Relaxed crystal structures

Ba12SrO6(O2)7 (R-3), relaxed in r2SCAN:
{"group": "R-3", "cell": {"a": 14.52, "c": 10.063}, "sites": [["Sr", "3a", 0, 0, 0], ["Ba", "18f", 0.1396, 0.967, 0.3062], ["Ba", "18f", 0.2151, 0.3056, 1.03], ["O", "18f", 0.96, 0.8349, 0.1491], ["O", "18f", 0.0523, 0.7193, 0.5466], ["O", "18f", 0.0778, 0.8097, 0.4614], ["O", "6c", 0, 0, 0.427]]}

Ba12SrO6(O2)7 (I4/mmm), relaxed in r2SCAN:
{"group": "I4/mmm", "cell": {"a": 3.832, "c": 81.703}, "sites": [["Sr", "2a", 0, 0, 0], ["Ba", "4e", 0, 0, 0.0823], ["Ba", "4e", 0, 0, 0.1642], ["Ba", "4e", 0, 0, 0.2327], ["Ba", "4e", 0, 0, 0.3018], ["Ba", "4e", 0, 0, 0.3754], ["Ba", "4e", 0, 0, 0.4594], ["O", "4e", 0, 0, 0.0312], ["O", "4e", 0, 0, 0.0493], ["O", "4e", 0, 0, 0.1149], ["O", "4e", 0, 0, 0.1329], ["O", "4e", 0, 0, 0.1983], ["O", "4e", 0, 0, 0.2673], ["O", "4e", 0, 0, 0.3363], ["O", "4e", 0, 0, 0.4084], ["O", "4e", 0, 0, 0.4266], ["O", "4e", 0, 0, 0.491]]}

Ba12SrO6(O2)7 (I4mm), relaxed in r2SCAN:
{"group": "I4mm", "cell": {"a": 3.832, "c": 81.548}, "sites": [["Sr", "2a", 0, 0, 0.2323], ["Ba", "2a", 0, 0, 0.0002], ["Ba", "2a", 0, 0, 0.084], ["Ba", "2a", 0, 0, 0.1656], ["Ba", "2a", 0, 0, 0.2998], ["Ba", "2a", 0, 0, 0.3741], ["Ba", "2a", 0, 0, 0.4583], ["Ba", "2a", 0, 0, 0.5421], ["Ba", "2a", 0, 0, 0.6265], ["Ba", "2a", 0, 0, 0.6997], ["Ba", "2a", 0, 0, 0.765], ["Ba", "2a", 0, 0, 0.8338], ["Ba", "2a", 0, 0, 0.9164], ["O", "2a", 0, 0, 0.0328], ["O", "2a", 0, 0, 0.051], ["O", "2a", 0, 0, 0.1165], ["O", "2a", 0, 0, 0.1345], ["O", "2a", 0, 0, 0.2006], ["O", "2a", 0, 0, 0.2636], ["O", "2a", 0, 0, 0.3334], ["O", "2a", 0, 0, 0.407], ["O", "2a", 0, 0, 0.4251], ["O", "2a", 0, 0, 0.4909], ["O", "2a", 0, 0, 0.5091], ["O", "2a", 0, 0, 0.5748], ["O", "2a", 0, 0, 0.593], ["O", "2a", 0, 0, 0.664], ["O", "2a", 0, 0, 0.7322], ["O", "2a", 0, 0, 0.8001], ["O", "2a", 0, 0, 0.8655], ["O", "2a", 0, 0, 0.8836], ["O", "2a", 0, 0, 0.949], ["O", "2a", 0, 0, 0.9671]]}

RaBa12O6(O2)7 (I4/mmm), relaxed in r2SCAN:
{"group": "I4/mmm", "cell": {"a": 3.862, "c": 81.984}, "sites": [["Ra", "2a", 0, 0, 0], ["Ba", "4e", 0, 0, 0.0838], ["Ba", "4e", 0, 0, 0.1651], ["Ba", "4e", 0, 0, 0.2329], ["Ba", "4e", 0, 0, 0.3013], ["Ba", "4e", 0, 0, 0.3742], ["Ba", "4e", 0, 0, 0.4577], ["O", "4e", 0, 0, 0.0333], ["O", "4e", 0, 0, 0.0514], ["O", "4e", 0, 0, 0.116], ["O", "4e", 0, 0, 0.134], ["O", "4e", 0, 0, 0.1988], ["O", "4e", 0, 0, 0.2671], ["O", "4e", 0, 0, 0.3355], ["O", "4e", 0, 0, 0.4071], ["O", "4e", 0, 0, 0.4251], ["O", "4e", 0, 0, 0.4909]]}

Ba12HfO8(O2)6 (I4/mmm), relaxed in r2SCAN:
{"group": "I4/mmm", "cell": {"a": 3.95, "c": 76.898}, "sites": [["Hf", "2a", 0, 0, 0], ["Ba", "4e", 0, 0, 0.0636], ["Ba", "4e", 0, 0, 0.1399], ["Ba", "4e", 0, 0, 0.2281], ["Ba", "4e", 0, 0, 0.3156], ["Ba", "4e", 0, 0, 0.4014], ["Ba", "4e", 0, 0, 0.4727], ["O", "4c", 0, 0.5, 0], ["O", "4e", 0, 0, 0.0281], ["O", "4e", 0, 0, 0.0994], ["O", "4e", 0, 0, 0.1745], ["O", "4e", 0, 0, 0.1938], ["O", "4e", 0, 0, 0.2623], ["O", "4e", 0, 0, 0.2815], ["O", "4e", 0, 0, 0.3495], ["O", "4e", 0, 0, 0.3686], ["O", "4e", 0, 0, 0.4366]]}

Ba12TiO8(O2)6 (I4/mmm), relaxed in r2SCAN:
{"group": "I4/mmm", "cell": {"a": 3.886, "c": 77.188}, "sites": [["Ti", "2a", 0, 0, 0], ["Ba", "4e", 0, 0, 0.0624], ["Ba", "4e", 0, 0, 0.1396], ["Ba", "4e", 0, 0, 0.228], ["Ba", "4e", 0, 0, 0.3159], ["Ba", "4e", 0, 0, 0.4022], ["Ba", "4e", 0, 0, 0.4742], ["O", "4c", 0, 0.5, 0], ["O", "4e", 0, 0, 0.0261], ["O", "4e", 0, 0, 0.0982], ["O", "4e", 0, 0, 0.1743], ["O", "4e", 0, 0, 0.1935], ["O", "4e", 0, 0, 0.2624], ["O", "4e", 0, 0, 0.2815], ["O", "4e", 0, 0, 0.3501], ["O", "4e", 0, 0, 0.3691], ["O", "4e", 0, 0, 0.4373]]}

Ba12TiO8(O2)6 (P4/nmm), relaxed in r2SCAN:
{"group": "P4/nmm", "origin": 2, "cell": {"a": 3.887, "c": 76.936}, "sites": [["Ti", "2c", 0.25, 0.25, 0.1168], ["Ba", "2c", 0.25, 0.25, 0.0543], ["Ba", "2c", 0.25, 0.25, 0.1794], ["Ba", "2c", 0.25, 0.25, 0.2568], ["Ba", "2c", 0.25, 0.25, 0.3455], ["Ba", "2c", 0.25, 0.25, 0.4338], ["Ba", "2c", 0.25, 0.25, 0.5221], ["Ba", "2c", 0.25, 0.25, 0.6103], ["Ba", "2c", 0.25, 0.25, 0.6985], ["Ba", "2c", 0.25, 0.25, 0.785], ["Ba", "2c", 0.25, 0.25, 0.8573], ["Ba", "2c", 0.25, 0.25, 0.9091], ["Ba", "2c", 0.25, 0.25, 0.9819], ["O", "4f", 0.75, 0.25, 0.1168], ["O", "2c", 0.25, 0.25, 0.0185], ["O", "2c", 0.25, 0.25, 0.0907], ["O", "2c", 0.25, 0.25, 0.143], ["O", "2c", 0.25, 0.25, 0.2153], ["O", "2c", 0.25, 0.25, 0.2917], ["O", "2c", 0.25, 0.25, 0.3109], ["O", "2c", 0.25, 0.25, 0.3801], ["O", "2c", 0.25, 0.25, 0.3993], ["O", "2c", 0.25, 0.25, 0.4683], ["O", "2c", 0.25, 0.25, 0.4875], ["O", "2c", 0.25, 0.25, 0.5566], ["O", "2c", 0.25, 0.25, 0.5758], ["O", "2c", 0.25, 0.25, 0.6448], ["O", "2c", 0.25, 0.25, 0.664], ["O", "2c", 0.25, 0.25, 0.7328], ["O", "2c", 0.25, 0.25, 0.7519], ["O", "2c", 0.25, 0.25, 0.8203], ["O", "2c", 0.25, 0.25, 0.9461]]}

Ba12TiO8(O2)6 (P-4), relaxed in r2SCAN:
{"group": "P-4", "cell": {"a": 5.466, "c": 21.505}, "sites": [["Ti", "1a", 0, 0, 0], ["Ba", "2g", 0, 0.5, 0.0573], ["Ba", "2e", 0, 0, 0.1848], ["Ba", "2f", 0.5, 0.5, 0.1924], ["Ba", "2g", 0, 0.5, 0.3459], ["Ba", "2g", 0, 0.5, 0.6664], ["Ba", "1b", 0, 0, 0.5], ["Ba", "1d", 0.5, 0.5, 0.5], ["O", "4h", 0.2443, 0.1056, 0.0494], ["O", "2g", 0, 0.5, 0.1765], ["O", "2g", 0, 0.5, 0.7859], ["O", "2e", 0, 0, 0.3059], ["O", "2e", 0, 0, 0.3745], ["O", "2f", 0.5, 0.5, 0.3077], ["O", "2f", 0.5, 0.5, 0.3759], ["O", "2g", 0, 0.5, 0.4647], ["O", "2g", 0, 0.5, 0.5336]]}
